Relaxed surfaces of SnCoW2 (P4/nmm)

Miller indices refer to the conventional cell with roughly a = 3.2 Å, c = 12.7 Å. A slab's termination, or an adsorbate's site, needn't be the most stable one. Unless it was free, the lattice is the bulk crystal's, which may come from another functional.

A (001) slab (2 Co, 2 Sn and 4 W atoms), relaxed in RPBE:
8
Lattice="3.1232 0 0 0 3.1232 0 0 0 25.9385" pbc="T T F"
Sn 2.342 2.342 7.33
Co 0.781 0.781 9.291
W 2.342 2.342 10.497
W 0.781 0.781 12.167
W 2.342 2.342 13.771
W 0.781 0.781 15.441
Co 2.342 2.342 16.647
Sn 0.781 0.781 18.609

A (001) slab with H added as an adsorbate (8 Co, 1 H, 8 Sn and 16 W atoms), relaxed in RPBE with the first 16 atoms held:
33
Lattice="6.2464 0 0 0 6.2464 0 0 0 25.9385" pbc="T T F"
Sn 2.342 2.342 6.08
Sn 5.466 2.342 6.08
Sn 2.342 5.466 6.08
Sn 5.466 5.466 6.08
Co 0.781 0.781 8.041
Co 3.904 0.781 8.041
Co 0.781 3.904 8.041
Co 3.904 3.904 8.041
W 2.342 2.342 9.247
W 5.466 2.342 9.247
W 2.342 5.466 9.247
W 5.466 5.466 9.247
W 0.781 0.781 10.917
W 3.904 0.781 10.917
W 0.781 3.904 10.917
W 3.904 3.904 10.917
W 2.343 2.343 12.521
W 5.465 2.343 12.521
W 2.343 5.465 12.521
W 5.465 5.465 12.521
W 0.78 0.78 14.153
W 3.905 0.782 14.178
W 0.782 3.905 14.178
W 3.903 3.903 14.187
Co 2.377 2.377 15.435
Co 5.432 2.386 15.436
Co 2.386 5.432 15.436
Co 5.422 5.422 15.437
Sn 0.775 0.775 17.046
Sn 3.902 0.776 17.359
Sn 0.776 3.902 17.359
Sn 3.9 3.9 17.4
H 0.783 0.783 18.78

A (001) slab (8 Co, 8 Sn and 16 W atoms), relaxed in RPBE with the first 16 atoms held:
32
Lattice="6.2464 0 0 0 6.2464 0 0 0 25.9385" pbc="T T F"
Sn 2.342 2.342 6.08
Sn 5.466 2.342 6.08
Sn 2.342 5.466 6.08
Sn 5.466 5.466 6.08
Co 0.781 0.781 8.041
Co 3.904 0.781 8.041
Co 0.781 3.904 8.041
Co 3.904 3.904 8.041
W 2.342 2.342 9.247
W 5.466 2.342 9.247
W 2.342 5.466 9.247
W 5.466 5.466 9.247
W 0.781 0.781 10.917
W 3.904 0.781 10.917
W 0.781 3.904 10.917
W 3.904 3.904 10.917
W 2.342 2.342 12.52
W 5.466 2.342 12.52
W 2.342 5.466 12.52
W 5.466 5.466 12.52
W 0.78 0.78 14.189
W 3.904 0.78 14.187
W 0.78 3.904 14.187
W 3.903 3.903 14.184
Co 2.346 2.346 15.396
Co 5.461 2.347 15.396
Co 2.347 5.461 15.396
Co 5.46 5.46 15.396
Sn 0.781 0.781 17.354
Sn 3.905 0.779 17.36
Sn 0.779 3.905 17.36
Sn 3.902 3.902 17.357
